Relaxed point defects in LiInMg2Te4 (I-42m)

Each is one defect in a periodic cell, named by the atoms that it adds and removes. Nearby atoms may have rearranged, and its site needn't be the most stable one. Unless it was free, the lattice is the bulk crystal's, which may come from another functional.

In in place of one Te atom (In7Li6Mg12Te23, charge +3), relaxed in r2SCAN+rVV10:
48
Lattice="3.2245 -9.6735 -6.3626 3.2245 9.6735 -6.3626 9.6735 -3.2245 6.3626" pbc="T T T"
Mg 6.456 -3.285 -9.744
Mg 9.999 -0.352 -9.097
Te 4.954 1.617 -8.092
Mg 5.003 4.512 -8.096
Te 4.816 -4.808 -8.041
Te 8.013 -1.778 -7.972
In 6.851 -6.126 -6.797
Li 3.236 -3.274 -6.357
Li 9.685 -3.346 -6.376
In 6.511 -0.021 -6.356
In 12.941 -0.062 -6.261
Te 4.917 4.751 -4.967
Te 4.822 -1.645 -4.871
Te 8.226 1.565 -4.864
Te 14.583 -4.775 -4.832
Te 11.271 -1.737 -4.817
Te 8.079 -4.907 -4.704
In 3.886 -7.144 -3.86
Mg 9.813 -6.563 -3.252
Mg 3.197 -0.1 -3.269
Mg 6.586 3.145 -3.326
Mg 12.882 -3.289 -3.194
Mg 6.375 -3.229 -3.238
Mg 9.752 -0.084 -3.213
Te 4.729 -4.92 -1.686
Te 8.037 -1.639 -1.683
Te 4.903 1.524 -1.738
Te 11.491 1.546 -1.661
Te 8.087 4.806 -1.663
Te 11.334 -4.935 -1.596
Te 1.679 -1.797 -1.634
Te 11.393 -11.273 -1.528
Te 8.173 -8.038 -1.534
Li 6.406 -6.469 -0.141
In 9.637 -3.291 -0.113
Li 6.588 0.062 -0.132
In 9.796 3.236 -0.083
Li 12.803 -0.297 0.018
In 3.473 -3.127 0.123
Te 7.914 -4.83 1.455
Te 8.17 1.574 1.457
Te 11.228 -1.735 1.576
Te 5.022 -1.425 1.594
Te 11.417 -8.153 1.704
Mg 9.57 -6.373 2.941
Mg 9.682 -0.049 3.107
Mg 6.537 -3.194 3.224
Li 9.665 -3.422 6.151

In in place of one Te atom (In7Li6Mg12Te23, charge +5), loosely relaxed in r2SCAN+rVV10:
48
Lattice="3.2245 -9.6735 -6.3626 3.2245 9.6735 -6.3626 9.6735 -3.2245 6.3626" pbc="T T T"
Mg 6.375 -3.486 -9.66
In 6.249 -0.042 -9.502
Mg 10.251 -0.521 -8.812
Mg 5.832 3.83 -8.784
Te 4.778 -4.925 -7.964
Te 7.854 -1.64 -7.88
Te 4.659 1.467 -7.809
In 6.894 -6.13 -6.759
Li 3.302 -3.184 -6.467
Li 9.88 -3.485 -6.196
In 6.377 -0.022 -5.848
Te 11.279 -1.514 -5.01
Te 4.883 4.819 -4.888
Te 8.179 1.692 -4.79
Te 14.393 -4.874 -4.738
Te 8.056 -4.793 -4.708
Te 4.684 -1.747 -4.652
Mg 9.741 -6.52 -3.314
Mg 12.496 -3.241 -3.289
Mg 9.711 -0.054 -3.254
Mg 6.477 3.242 -3.267
Mg 6.408 -3.211 -3.076
Mg 3.197 0.046 -3.119
Te 11.446 1.668 -1.898
Te 8.054 4.995 -1.781
Te 11.34 -11.191 -1.705
Te 11.265 -4.956 -1.62
Te 8.069 -1.542 -1.627
Te 5.015 1.54 -1.61
Te 8.139 -7.931 -1.546
Te 1.607 -1.557 -1.543
Te 4.879 -4.816 -1.423
In 9.531 3.06 -0.525
Li 12.542 6.218 -0.364
In 9.668 -3.239 -0.123
In 9.861 -9.529 -0.024
Li 6.51 -6.426 -0.006
In 3.304 -3.061 0.079
Li 6.654 0.072 0.06
Li 12.563 0.384 0.135
Te 11.473 -1.691 1.381
Te 8.064 -4.796 1.496
Te 8.322 1.696 1.526
Te 11.535 -8.025 1.576
Te 4.865 -1.36 1.589
Mg 9.838 -6.268 2.949
Mg 6.54 -3.096 2.995
Mg 9.852 -0.144 2.987

In in place of one Te atom (In7Li6Mg12Te23, charge -1, atomic moments summing to 0.8 μB), relaxed in r2SCAN+rVV10:
48
Lattice="3.2245 -9.6735 -6.3626 3.2245 9.6735 -6.3626 9.6735 -3.2245 6.3626" pbc="T T T"
Mg 6.441 -3.209 -9.555
Mg 9.654 -0.166 -9.425
Mg 6.242 3.16 -9.388
Te 4.84 -4.799 -8.013
Te 8.052 -1.74 -7.823
Te 4.67 1.567 -7.758
Li 3.256 -3.278 -6.412
In 6.247 -6.676 -6.282
Li 9.737 -3.261 -6.279
In 6.442 -0.043 -6.293
Te 8.085 -4.859 -4.867
Te 14.524 -4.777 -4.779
Te 4.794 -1.696 -4.755
Te 8.115 1.621 -4.779
Te 4.858 4.877 -4.787
Te 11.3 -1.617 -4.727
In 4.672 -8.199 -4.547
Mg 9.585 -6.465 -3.234
Mg 6.481 -3.335 -3.245
Mg 3.269 0.026 -3.19
Mg 6.479 3.254 -3.205
Mg 12.871 -3.266 -3.126
Mg 9.67 -0.012 -3.138
Te 4.895 1.637 -1.673
Te 11.32 -11.253 -1.563
Te 8.018 -8.094 -1.585
Te 4.814 -4.9 -1.62
Te 11.258 -4.933 -1.586
Te 8.008 -1.644 -1.602
Te 1.621 -1.545 -1.57
Te 11.3 1.618 -1.551
Te 8.075 4.892 -1.598
Li 6.425 -6.473 -0.05
Li 6.412 0.028 -0.096
Li 12.819 6.395 -0.066
In 9.689 -9.624 0.047
In 9.659 -3.256 -0.016
In 3.293 -3.191 -0.018
In 9.646 3.242 0.04
Li 12.828 0.051 0.122
Te 7.988 1.575 1.548
Te 11.32 -8.001 1.638
Te 8.015 -4.884 1.575
Te 4.907 -1.558 1.589
Te 11.24 -1.618 1.61
Mg 9.675 -6.406 3.218
Mg 6.499 -3.193 3.186
Mg 9.66 0.065 3.184

In in place of one Te atom (In7Li6Mg12Te23, charge -3), relaxed in r2SCAN+rVV10:
48
Lattice="3.2245 -9.6735 -6.3626 3.2245 9.6735 -6.3626 9.6735 -3.2245 6.3626" pbc="T T T"
Li 6.408 0.302 -12.347
Mg 5.929 2.785 -9.911
Mg 6.551 -3.261 -9.662
Mg 9.814 -0.264 -9.517
Te 4.887 -4.738 -8.037
Te 8.056 -1.721 -7.859
Te 4.619 1.546 -7.755
Li 3.286 -3.262 -6.366
Li 9.87 -3.131 -6.378
In 6.417 -0.065 -6.308
In 6.346 -6.551 -6.227
Li 3.239 3.383 -6.22
Te 5.024 5.028 -4.967
Te 8.276 -4.73 -4.94
Te 8.072 1.622 -4.778
Te 14.493 -4.773 -4.725
Te 4.777 -1.668 -4.666
Te 11.373 -1.537 -4.71
In 5.045 -8.052 -4.305
Mg 6.416 -3.522 -3.283
Mg 6.389 3.336 -3.29
Mg 9.539 -6.471 -3.24
Mg 12.809 -3.296 -3.082
Mg 9.628 -0.024 -3.148
Mg 3.132 0.054 -3.107
Te 4.97 -5.685 -2.314
Te 7.937 -1.697 -1.655
Te 4.887 1.675 -1.691
Te 8.001 -8.101 -1.584
Te 11.268 1.633 -1.563
Te 8.114 4.875 -1.636
Te 11.209 -4.955 -1.543
Te 11.401 -11.205 -1.421
Te 1.37 -1.246 -1.441
In 3.704 -3.148 -0.639
Li 6.37 -6.494 -0.131
Li 6.385 0.022 -0.061
In 9.743 -9.453 0.045
In 9.606 -3.232 -0.005
In 9.637 3.255 0.058
Te 7.954 -4.889 1.537
Te 11.236 -1.556 1.549
Te 5.087 -1.621 1.649
Te 7.999 1.573 1.577
Te 11.27 -7.824 1.742
Mg 9.683 0.063 3.23
Mg 9.63 -6.215 3.338
Mg 6.611 -3.137 3.264

In in place of one Te atom (In7Li6Mg12Te23, charge +2, atomic moments summing to 0.6 μB), relaxed in r2SCAN+rVV10:
48
Lattice="3.2245 -9.6735 -6.3626 3.2245 9.6735 -6.3626 9.6735 -3.2245 6.3626" pbc="T T T"
Mg 6.467 -3.343 -9.692
Mg 10.035 -0.316 -9.085
Te 5.035 1.632 -8.166
Mg 5.054 4.54 -8.098
Te 4.823 -4.799 -8.028
Te 8.035 -1.743 -7.995
In 6.23 -6.628 -6.353
Li 9.626 -3.412 -6.405
In 6.503 -0.016 -6.371
In 12.973 -0.076 -6.281
Te 4.928 4.74 -4.979
Te 4.835 -1.67 -4.894
Te 11.269 -1.746 -4.859
Te 7.988 -4.967 -4.816
Te 14.62 -4.813 -4.837
Te 8.153 1.59 -4.813
In 4.062 -6.953 -3.926
Mg 9.756 -6.451 -3.299
Mg 6.479 -3.239 -3.283
Mg 3.271 -0.091 -3.256
Mg 12.928 -3.262 -3.234
Mg 9.752 -0.075 -3.249
Mg 6.471 3.12 -3.214
Te 4.785 -4.881 -1.674
Te 1.716 -1.833 -1.658
Te 8.051 -1.6 -1.676
Te 11.494 1.537 -1.677
Te 4.792 1.557 -1.653
Te 8.112 4.794 -1.677
Te 11.344 -4.875 -1.635
Te 11.433 -11.274 -1.55
Te 8.209 -8.005 -1.516
Li 6.542 0.105 -0.183
Li 6.395 -6.491 -0.095
Li 12.912 -6.479 -0.08
In 9.676 -3.237 -0.118
In 9.794 3.216 -0.074
Li 12.834 -0.34 -0.032
In 3.503 -3.119 0.161
Te 7.953 -4.813 1.437
Te 8.12 1.595 1.453
Te 11.249 -1.709 1.605
Te 5.066 -1.412 1.622
Te 11.442 -8.136 1.674
Mg 9.583 -6.378 2.934
Mg 9.701 0.042 3.114
Mg 6.565 -3.208 3.229
Li 9.697 -3.451 6.127

In in place of one Te atom (In7Li6Mg12Te23, charge +4, atomic moments summing to 0.6 μB), relaxed in r2SCAN+rVV10:
48
Lattice="3.2245 -9.6735 -6.3626 3.2245 9.6735 -6.3626 9.6735 -3.2245 6.3626" pbc="T T T"
In 6.649 0.322 -9.854
Mg 6.345 -3.413 -9.67
Mg 10.205 -0.521 -8.871
Mg 5.922 3.753 -8.896
Te 4.767 -4.893 -7.961
Te 7.834 -1.632 -7.953
Te 4.725 1.446 -7.903
In 6.892 -6.108 -6.775
Li 3.286 -3.179 -6.425
Li 9.717 -3.306 -6.314
In 6.386 -0.022 -6.015
Te 11.253 -1.552 -4.915
Te 14.437 -4.831 -4.752
Te 8.16 1.655 -4.804
Te 4.854 4.79 -4.836
Te 8.079 -4.799 -4.716
Te 4.718 -1.706 -4.683
Mg 9.734 -6.536 -3.277
Mg 12.604 -3.273 -3.265
Mg 3.179 0.034 -3.154
Mg 9.696 -0.017 -3.197
Mg 6.521 3.234 -3.247
Mg 6.408 -3.216 -3.115
Te 11.391 1.665 -1.757
Te 11.317 -11.207 -1.653
Te 8.041 4.972 -1.693
Te 11.266 -4.95 -1.603
Te 8.058 -1.578 -1.622
Te 4.98 1.538 -1.637
Te 8.105 -7.961 -1.53
Te 1.623 -1.578 -1.538
Te 4.89 -4.824 -1.437
In 9.623 3.19 -0.289
Li 12.605 6.242 -0.331
In 9.666 -3.245 -0.086
In 9.787 -9.583 0.025
Li 6.502 -6.433 0.024
Li 6.59 0.032 0.013
Li 12.757 0.172 0.007
In 3.267 -3.128 0.096
Te 11.401 -1.656 1.439
Te 8.062 -4.816 1.536
Te 8.208 1.637 1.514
Te 11.452 -8.004 1.577
Te 4.877 -1.434 1.586
Mg 9.771 -0.096 3.024
Mg 9.764 -6.325 3.055
Mg 6.519 -3.149 3.069

In in place of one Te atom (In7Li6Mg12Te23, charge -2, atomic moments summing to 0.4 μB), relaxed in r2SCAN+rVV10:
48
Lattice="3.2245 -9.6735 -6.3626 3.2245 9.6735 -6.3626 9.6735 -3.2245 6.3626" pbc="T T T"
Li 6.437 0.131 -12.39
Mg 6.533 -3.296 -9.673
Mg 5.93 2.951 -9.604
Mg 9.718 -0.206 -9.428
Te 4.905 -4.769 -8.004
Te 8.001 -1.711 -7.871
Te 4.576 1.498 -7.727
Li 3.283 -3.289 -6.356
Li 9.874 -3.111 -6.43
Li 9.621 3.174 -6.429
In 6.495 -6.499 -6.299
In 6.395 -0.082 -6.265
Li 3.219 3.389 -6.218
Te 5.013 5.012 -4.978
Te 8.327 -4.7 -4.949
Te 8.069 1.612 -4.785
Te 14.471 -4.811 -4.716
Te 4.756 -1.693 -4.65
Te 11.345 -1.558 -4.728
In 4.992 -7.886 -4.425
Mg 6.467 -3.471 -3.302
Mg 6.409 3.349 -3.309
Mg 9.577 -6.459 -3.244
Mg 12.778 -3.322 -3.105
Mg 9.63 -0.022 -3.147
Mg 3.13 0.062 -3.119
Te 5.1 -5.696 -2.325
Te 4.93 1.655 -1.714
Te 8.115 4.89 -1.659
Te 8.023 -8.076 -1.572
Te 7.944 -1.685 -1.641
Te 11.272 1.63 -1.578
Te 11.215 -4.966 -1.52
Te 1.405 -1.312 -1.482
Te 11.44 -11.257 -1.419
In 3.692 -3.169 -0.609
In 9.734 -9.558 0.008
In 9.614 -3.226 -0.004
Li 6.398 0.02 -0.039
In 9.628 3.248 0.022
Te 7.928 -4.835 1.544
Te 11.241 -1.551 1.55
Te 8.016 1.571 1.583
Te 11.235 -7.894 1.698
Te 4.956 -1.531 1.662
Mg 6.553 -3.074 3.233
Mg 9.695 0.054 3.233
Mg 9.606 -6.232 3.291

In in place of one Mg atom (In13Li12Mg23Te48, charge +1), relaxed in r2SCAN+rVV10:
96
Lattice="-9.6735 -9.6735 -6.3626 9.6735 -9.6735 -6.3626 6.449 -6.449 12.7253" pbc="T T T"
Te 1.619 -17.756 -11.163
In 0.004 -16.121 -9.539
Te 1.639 -14.512 -7.914
Li 3.246 -16.159 -6.35
Li -3.248 -16.09 -6.354
In 6.451 -12.916 -6.373
Li 9.645 -9.687 -6.371
In 0.059 -19.383 -6.317
In -0.062 -12.86 -6.314
Te 4.822 -20.979 -4.782
Te 1.642 -17.707 -4.763
Te -1.641 -14.542 -4.766
Te 4.807 -14.53 -4.786
Te -4.821 -11.255 -4.789
Te 1.633 -11.273 -4.78
Te 8.085 -11.273 -4.781
Te -1.624 -8.081 -4.782
Te 4.807 -8.09 -4.775
Mg 3.241 -19.358 -3.171
Mg 0.002 -16.124 -3.156
Mg 6.447 -16.125 -3.179
Mg -3.234 -12.886 -3.165
Mg 3.228 -12.901 -3.173
Mg 9.67 -12.912 -3.183
Mg -0.004 -9.67 -3.175
Mg 6.43 -9.706 -3.219
Mg -3.201 -6.448 -3.182
Mg 3.205 -6.447 -3.184
Mg -6.413 -9.692 -3.138
Te 1.598 -20.937 -1.572
Te 4.856 -17.762 -1.569
Te 1.596 -14.487 -1.581
Te 8.031 -14.484 -1.585
Te -1.583 -11.31 -1.579
Te 4.868 -11.299 -1.582
Te 11.311 -11.316 -1.586
Te 8.033 -8.057 -1.558
Te -4.842 -8.033 -1.586
Te 1.591 -8.042 -1.586
Te -1.579 -4.855 -1.585
Te 4.845 -4.86 -1.588
Li 6.478 -19.33 -0.009
In -3.216 -16.126 -0.001
In 3.228 -16.112 0.004
In 9.683 -16.11 -0.016
Li -6.441 -12.903 0.006
Li 0.011 -12.896 0
Li 6.447 -12.898 0.001
In -3.203 -9.677 0.012
In 3.22 -9.672 -0.002
Li 0.006 -6.448 -0.004
In 3.208 -3.222 0.009
Te 4.84 -20.938 1.56
Te 1.604 -17.76 1.581
Te 8.036 -17.741 1.583
Te -1.578 -14.492 1.574
Te 4.854 -14.485 1.586
Te 11.308 -14.487 1.584
Te 1.6 -11.306 1.582
Te 8.04 -11.297 1.574
Te -1.585 -8.031 1.585
Te 4.87 -8.047 1.569
Te 1.592 -4.86 1.585
Mg 9.687 -19.315 3.143
Mg 3.192 -19.33 3.219
Mg 0.003 -16.121 3.176
Mg 6.446 -16.106 3.18
Mg 12.891 -16.142 3.164
Mg -3.21 -12.9 3.16
Mg 3.227 -12.891 3.182
Mg 9.674 -12.9 3.182
Mg 0.019 -9.66 3.169
Mg 6.452 -9.668 3.185
Mg 3.236 -6.448 3.177
Te -1.627 -17.695 4.789
Te 4.808 -17.707 4.774
Te 11.254 -17.72 4.789
Te 1.63 -14.531 4.787
Te 8.08 -14.527 4.777
Te 14.545 -14.543 4.761
Te -1.638 -11.252 4.767
Te 4.819 -11.263 4.772
Te 1.643 -8.078 4.78
Te 8.092 -8.091 4.785
Te 4.817 -4.816 4.784
In 12.864 -12.962 6.318
In 0.042 -12.834 6.319
Li 3.225 -16.111 6.368
Li 9.659 -16.126 6.357
In 6.449 -12.892 6.36
Li 3.237 -9.67 6.351
Li 9.677 -9.677 6.371
Te 8.081 -11.264 7.943
Te 4.824 -8.09 7.941
Te 1.647 -11.256 7.952
Mg 6.46 -9.668 9.545

Mg in place of one Li atom (In12Li11Mg25Te48, charge +1), loosely relaxed in r2SCAN+rVV10:
96
Lattice="-9.6735 -9.6735 -6.3626 9.6735 -9.6735 -6.3626 6.449 -6.449 12.7253" pbc="T T T"
Te 1.625 -17.726 -11.123
Mg -0.034 -16.1 -9.508
Te -4.818 -14.526 -7.95
Te 1.638 -14.536 -7.946
Li -3.23 -16.112 -6.353
Li 3.226 -16.119 -6.359
In -0.001 -12.894 -6.356
In 6.405 -12.936 -6.413
Li -3.212 -9.674 -6.363
Te 4.813 -20.98 -4.781
Te 1.641 -17.712 -4.777
Te -1.628 -14.53 -4.778
Te 4.821 -14.522 -4.776
Te -4.807 -11.259 -4.779
Te 1.634 -11.262 -4.782
Te 8.054 -11.282 -4.764
Te -1.625 -8.083 -4.782
Te 4.807 -8.08 -4.781
Mg 3.23 -19.341 -3.181
Mg 0.008 -16.119 -3.181
Mg 6.45 -16.125 -3.181
Mg -3.209 -12.902 -3.172
Mg 3.218 -12.892 -3.184
Mg 0.004 -9.673 -3.183
Mg -3.225 -6.467 -3.191
Mg 3.208 -6.443 -3.174
Mg 9.7 -12.917 -3.148
Mg -6.423 -9.709 -3.146
Mg 6.417 -9.638 -3.146
Te 4.831 -24.175 -1.609
Te -1.578 -17.76 -1.589
Te 4.86 -17.755 -1.585
Te -4.858 -14.48 -1.583
Te 1.597 -14.489 -1.586
Te 8.03 -14.482 -1.587
Te -1.585 -11.302 -1.583
Te 4.86 -11.312 -1.588
Te 11.305 -11.307 -1.57
Te -4.865 -8.034 -1.583
Te 1.587 -8.039 -1.582
Te 8.034 -8.039 -1.57
Te -1.588 -4.864 -1.586
In 3.182 -22.527 0.044
Li 6.446 -19.338 -0.003
In -3.213 -16.123 -0.026
In 3.231 -16.117 -0.006
In 9.67 -16.121 -0.004
Li 0.012 -12.892 -0.013
Li 6.448 -12.896 0
In -3.217 -9.674 -0.004
In 3.226 -9.668 0
In 9.673 -9.672 0.028
Li -0.003 -6.457 -0.001
In 3.261 -3.261 0.051
Te 4.86 -20.932 1.585
Te 1.591 -17.759 1.58
Te 8.036 -17.75 1.578
Te -1.584 -14.486 1.569
Te 4.862 -14.491 1.576
Te 11.306 -14.482 1.585
Te 1.594 -11.306 1.579
Te 8.039 -11.311 1.585
Te -1.595 -8.038 1.579
Te 4.86 -8.039 1.582
Te 1.582 -4.861 1.584
Mg 12.87 -16.151 3.144
Mg 0.031 -16.09 3.145
Mg -3.188 -12.87 3.142
Mg 3.224 -19.329 3.191
Mg 9.656 -19.347 3.172
Mg 6.447 -16.119 3.179
Mg 3.24 -12.89 3.165
Mg 9.665 -12.902 3.184
Mg 0.011 -9.662 3.167
Mg 6.452 -9.674 3.181
Mg 3.234 -6.454 3.191
Te -1.607 -17.735 4.755
Te 4.821 -17.71 4.781
Te 11.253 -17.703 4.775
Te 1.649 -14.537 4.775
Te 8.081 -14.534 4.778
Te -1.639 -11.252 4.774
Te 4.814 -11.262 4.776
Te 11.265 -11.266 4.772
Te 1.633 -8.079 4.784
In 0.044 -12.856 6.303
Mg -3.223 -16.112 6.358
Li 9.661 -16.119 6.362
In 6.446 -12.9 6.352
Li 3.221 -9.678 6.353
Li 9.675 -9.675 6.36
Li 3.228 -3.229 6.368
Te 1.633 -11.267 7.949
Te 8.083 -11.261 7.942
Te 4.816 -8.078 7.933
Mg 6.416 -9.698 9.508

Li in place of one Mg atom (In12Li13Mg23Te48, charge -1), relaxed in r2SCAN+rVV10:
96
Lattice="-9.6735 -9.6735 -6.3626 9.6735 -9.6735 -6.3626 6.449 -6.449 12.7253" pbc="T T T"
Te 1.553 -17.733 -11.108
Li -0.003 -16.129 -9.548
Te -1.617 -17.676 -7.984
Te 1.611 -14.571 -7.989
Te -4.804 -14.527 -7.944
Li -3.197 -16.147 -6.377
Li 3.199 -16.096 -6.384
In -6.434 -12.899 -6.375
In 0.055 -12.935 -6.414
In 6.447 -12.878 -6.354
Li -3.226 -9.677 -6.366
Li 3.232 -9.668 -6.358
Te 4.814 -20.979 -4.783
Te 1.627 -17.719 -4.791
Te -1.627 -14.516 -4.787
Te 4.821 -14.53 -4.781
Te -4.818 -11.268 -4.776
Te 1.626 -11.256 -4.781
Te 8.077 -11.258 -4.781
Te -1.634 -8.077 -4.774
Te 4.823 -8.071 -4.788
Mg 3.209 -19.339 -3.192
Mg -0.001 -16.119 -3.201
Mg 6.445 -16.121 -3.184
Mg -3.22 -12.901 -3.197
Mg 3.219 -12.892 -3.194
Mg 9.674 -12.882 -3.182
Mg -6.489 -9.653 -3.221
Mg 0.003 -9.677 -3.184
Mg 6.469 -9.635 -3.151
Mg -3.24 -6.443 -3.18
Mg 3.242 -6.449 -3.182
Te 4.859 -17.756 -1.591
Te -4.862 -14.481 -1.588
Te 1.589 -14.486 -1.585
Te 8.041 -14.49 -1.587
Te -1.597 -11.302 -1.585
Te 4.851 -11.311 -1.592
Te 11.303 -11.301 -1.582
Te -4.872 -8.042 -1.59
Te 1.588 -8.035 -1.585
Te -1.596 -4.854 -1.578
Li 6.47 -25.768 0.013
In 3.261 -22.509 0.041
Li 6.424 -19.366 0.019
Li -0.003 -19.341 -0.002
In 3.222 -16.13 -0.001
In 9.663 -16.129 0.013
Li -0.005 -12.894 0
Li 6.446 -12.897 -0.004
Li 12.886 -12.892 -0.006
In -3.245 -9.664 -0.015
In 3.229 -9.674 -0.004
In 9.617 -9.635 -0.048
Li -0.006 -6.45 0.002
Te 4.897 -20.958 1.619
Te 8.047 -17.76 1.585
Te 1.585 -17.749 1.592
Te -1.602 -14.484 1.585
Te 4.857 -14.489 1.583
Te 11.302 -14.491 1.584
Te 1.59 -11.299 1.588
Te 8.035 -11.311 1.587
Te -1.597 -8.048 1.581
Te 4.848 -8.033 1.587
Te 1.589 -4.851 1.577
Mg 3.264 -19.366 3.149
Mg 9.653 -19.38 3.22
Mg -0.001 -16.116 3.188
Mg 6.448 -16.135 3.183
Mg 12.899 -16.107 3.197
Mg -3.234 -12.891 3.199
Mg 3.221 -12.901 3.186
Mg 9.671 -12.89 3.18
Mg -0.015 -9.68 3.196
Mg 6.445 -9.675 3.177
Mg 3.215 -6.444 3.182
Te 4.818 -17.711 4.785
Te 11.265 -17.708 4.772
Te 1.636 -14.523 4.777
Te 8.082 -14.531 4.778
Te 14.52 -14.521 4.786
Te -1.631 -11.268 4.788
Te 4.81 -11.259 4.784
Te 11.254 -11.26 4.771
Te 1.63 -8.079 4.78
Te 8.075 -8.075 4.777
In -0.041 -12.947 6.41
In 6.45 -12.899 6.364
Li 3.213 -9.673 6.372
In 6.44 -6.442 6.362
Te 1.626 -11.265 7.944
Te 4.809 -8.071 7.947
Te 8.078 -11.261 7.951
Mg 6.441 -9.667 9.548
Te 8.034 -8.042 11.139

Mg in place of one In atom (In11Li12Mg25Te48, charge -1), relaxed in r2SCAN+rVV10:
96
Lattice="-9.6735 -9.6735 -6.3626 9.6735 -9.6735 -6.3626 6.449 -6.449 12.7253" pbc="T T T"
Te 1.586 -17.762 -11.122
Mg -0.059 -16.153 -9.518
Te 1.624 -14.544 -7.956
In -0.004 -12.919 -6.361
Li 3.217 -9.685 -6.365
Li 9.665 -9.671 -6.351
Li 3.203 -16.146 -6.334
In 6.458 -12.885 -6.346
Te 4.801 -20.981 -4.771
Te 1.621 -17.725 -4.805
Te -1.632 -14.542 -4.764
Te 4.816 -14.53 -4.781
Te -4.808 -11.265 -4.795
Te 1.625 -11.272 -4.777
Te 8.082 -11.259 -4.758
Te -1.635 -8.082 -4.767
Te 4.798 -8.085 -4.798
Mg 3.194 -19.294 -3.212
Mg 0.053 -16.156 -3.21
Mg 6.447 -16.119 -3.175
Mg -3.231 -12.905 -3.187
Mg 3.224 -12.901 -3.175
Mg 9.723 -12.873 -3.158
Mg -6.48 -9.733 -3.156
Mg -0.002 -9.681 -3.176
Mg 6.47 -9.614 -3.159
Mg -3.236 -6.454 -3.17
Mg 3.224 -6.451 -3.187
Te 4.866 -17.761 -1.574
Te 1.582 -14.48 -1.573
Te 8.038 -14.48 -1.595
Te -1.599 -11.309 -1.581
Te 4.863 -11.304 -1.598
Te 11.293 -11.302 -1.566
Te 8.045 -8.052 -1.564
Te -4.872 -8.047 -1.594
Te 1.593 -8.047 -1.585
Te -1.596 -4.856 -1.584
Te 4.858 -4.863 -1.585
Li 6.456 -19.346 -0.001
In 3.223 -16.123 -0.006
In 9.668 -16.105 -0.001
Li -0.005 -12.897 0.008
Li 6.466 -12.874 0.024
Li 12.863 -12.88 -0.026
In -3.247 -9.677 0.001
In 3.242 -9.676 0
Mg 9.671 -9.676 -0.003
Li -0.01 -6.46 -0.007
Li 6.472 -6.476 -0.023
In 3.223 -3.234 0.003
Te 4.862 -20.93 1.568
Te 1.586 -17.757 1.584
Te 8.044 -17.752 1.586
Te -1.601 -14.497 1.583
Te 4.852 -14.489 1.582
Te 11.296 -14.483 1.596
Te 1.595 -11.304 1.587
Te 8.05 -11.298 1.562
Te -1.599 -8.048 1.585
Te 4.864 -8.048 1.596
Te 1.581 -4.874 1.569
Mg 3.225 -19.355 3.176
Mg 9.663 -19.355 3.189
Mg -0.008 -16.127 3.182
Mg 6.444 -16.121 3.18
Mg 12.888 -16.118 3.179
Mg -3.24 -12.901 3.175
Mg 3.225 -12.9 3.187
Mg 9.616 -12.869 3.156
Mg -0.001 -9.675 3.183
Mg 6.476 -9.733 3.155
Mg 3.224 -6.453 3.174
Te 4.817 -17.72 4.776
Te 11.262 -17.72 4.777
Te 1.627 -14.534 4.778
Te 8.078 -14.544 4.787
Te 14.523 -14.532 4.783
Te -1.637 -11.271 4.773
Te 4.799 -11.261 4.794
Te 11.261 -11.262 4.754
Te 1.627 -8.08 4.782
Te 8.083 -8.089 4.759
Te 4.807 -4.817 4.783
Li 9.672 -9.677 6.349
In 6.454 -6.464 6.342
Li 3.229 -16.122 6.358
In -0.019 -12.913 6.373
In 6.441 -12.903 6.357
In 12.88 -12.881 6.357
Li 3.21 -9.674 6.371
Te 1.624 -11.272 7.949
Te 8.073 -11.265 7.944
Te 4.81 -8.081 7.946
Mg 6.442 -9.672 9.544
Te 8.032 -8.041 11.148
